Relaxed structures: Fe3CuSb4Te4

Superlattices of Fe3CuSb4Te4 and Fe3CuBi4Te4 were built with (010) interfaces. Each has n planes of Sb and then n of Bi, and n was varied. Indices refer to the conventional cell of the ordered crystal (Pm). Each stands free: its atoms and lattice relaxed, so the two kinds of layer share one in-plane lattice. The two pure crystals are given unstrained, in the same structure.

Fe3CuSb4Te4 (Pm), spin-polarized, not the ground state, relaxed in r2SCAN:
{"group": "Pm", "cell": {"a": 6.205, "b": 4.335, "c": 13.15, "beta": 90.21}, "sites": [["Cu", "1a", 0.5923, 0, 0.3252], ["Fe", "1a", 0.901, 0, 0.8299], ["Fe", "1b", 0.1014, 0.5, 0.1748], ["Fe", "1b", 0.3995, 0.5, 0.6697], ["Sb", "1a", 0.6496, 0, 0.9835], ["Sb", "1a", 0.8471, 0, 0.4784], ["Sb", "1b", 0.1459, 0.5, 0.5156], ["Sb", "1b", 0.3514, 0.5, 0.0213], ["Te", "1a", 0.6375, 0, 0.6751], ["Te", "1a", 0.8635, 0, 0.1786], ["Te", "1b", 0.1396, 0.5, 0.8237], ["Te", "1b", 0.3711, 0.5, 0.3242]]}

Fe3CuBi2Sb2Te4 (Pm), 1 + 1 superlattice, spin-polarized, not the ground state, relaxed in PBEsol:
{"group": "Pm", "cell": {"a": 6.018, "b": 4.331, "c": 13.041, "beta": 91.05}, "sites": [["Bi", "1a", 0.1558, 0, 0.4767], ["Bi", "1a", 0.3453, 0, 0.9772], ["Cu", "1b", 0.6062, 0.5, 0.6777], ["Fe", "1a", 0.1009, 0, 0.816], ["Fe", "1a", 0.4013, 0, 0.3181], ["Fe", "1b", 0.8981, 0.5, 0.1829], ["Sb", "1b", 0.6702, 0.5, 0.0274], ["Sb", "1b", 0.8329, 0.5, 0.5164], ["Te", "1a", 0.1037, 0, 0.183], ["Te", "1a", 0.3881, 0, 0.6839], ["Te", "1b", 0.6063, 0.5, 0.3167], ["Te", "1b", 0.8911, 0.5, 0.824]]}

Fe3CuBi2Sb2Te4 (P1), 2 + 2 superlattice, spin-polarized, not the ground state, relaxed in PBEsol:
24
Lattice="-0.1364 6.0071 0.0004 0.0198 0.0011 8.656 13.0123 -0.0028 0.0297" pbc="T T T"
Te 4.06 3.676 1.032
Fe 8.854 3.521 1.082
Bi 0.247 3.976 1.111
Bi 6.76 5.006 1.11
Fe 2.319 5.442 1.064
Te 10.538 5.373 1.053
Fe 10.456 0.456 3.307
Te 2.343 0.619 3.28
Bi 6.194 1.056 3.261
Bi 12.565 1.885 3.299
Te 8.867 2.401 3.315
Cu 3.978 2.547 3.277
Fe 8.736 3.735 5.413
Sb 0.25 3.871 5.407
Sb 6.714 5.132 5.411
Fe 2.226 5.306 5.417
Te 4.131 3.728 5.487
Te 10.638 5.33 5.525
Te 2.264 0.653 7.527
Te 8.816 2.389 7.507
Fe 10.641 0.694 7.598
Sb 6.306 0.912 7.581
Sb 12.647 2.067 7.6
Cu 4.196 2.289 7.571

Fe3CuBi4Te4 (Pm), spin-polarized, not the ground state, relaxed in PBEsol:
{"group": "Pm", "cell": {"a": 6.133, "b": 4.373, "c": 13.05, "beta": 91.25}, "sites": [["Bi", "1a", 0.6557, 0, 0.0254], ["Bi", "1a", 0.8429, 0, 0.527], ["Bi", "1b", 0.1696, 0.5, 0.4804], ["Bi", "1b", 0.3219, 0.5, 0.9714], ["Cu", "1b", 0.4081, 0.5, 0.312], ["Fe", "1a", 0.6012, 0, 0.6853], ["Fe", "1a", 0.8958, 0, 0.1866], ["Fe", "1b", 0.0935, 0.5, 0.8065], ["Te", "1a", 0.6125, 0, 0.3196], ["Te", "1a", 0.8952, 0, 0.8207], ["Te", "1b", 0.0996, 0.5, 0.1805], ["Te", "1b", 0.4041, 0.5, 0.6846]]}
